Relaxed structures from a DFT study of gaseous RuBr2(CO)3; name: dibromotricarbonylruthenium

They can include metastable forms and fragments. An ion may have rearranged or come apart. Learned potentials proposed many of the starting structures.

The neutral form of RuBr2(CO)3 (2 Br, 3 C, 3 O and 1 Ru atoms, singlet), relaxed in ωB97X-D3(BJ):
9
pbc="F F F"
Ru -0.495 -0.188 -0.181
Br -0.7 -1.487 -2.244
Br -1.761 -1.872 1.062
C 1.177 -0.761 0.29
O 2.198 -1.158 0.576
C 0.246 1.181 -1.317
O 0.683 1.966 -2
C -0.631 0.861 1.429
O -0.716 1.457 2.384

The cation of RuBr2(CO)3 (2 Br, 3 C, 3 O and 1 Ru atoms, charge +1, doublet), relaxed in ωB97X-D3(BJ):
9
pbc="F F F"
Ru -0.499 -0.159 -0.175
Br -0.881 -1.799 -1.966
Br -1.708 -2.121 0.68
C 1.206 -0.702 0.298
O 2.231 -1.069 0.578
C 0.244 1.266 -1.269
O 0.675 2.072 -1.921
C -0.6 0.947 1.42
O -0.667 1.564 2.355

The anion of RuBr2(CO)3 (2 Br, 3 C, 3 O and 1 Ru atoms, charge -1, doublet), relaxed in ωB97X-D3(BJ):
9
pbc="F F F"
Ru -0.439 -0.216 -0.17
Br -0.737 -1.493 -2.353
Br -1.889 -1.882 1.098
C 1.294 -0.908 0.326
O 2.363 -1.147 0.651
C 0.195 1.18 -1.239
O 0.615 2.026 -1.888
C -0.651 0.887 1.324
O -0.751 1.552 2.251
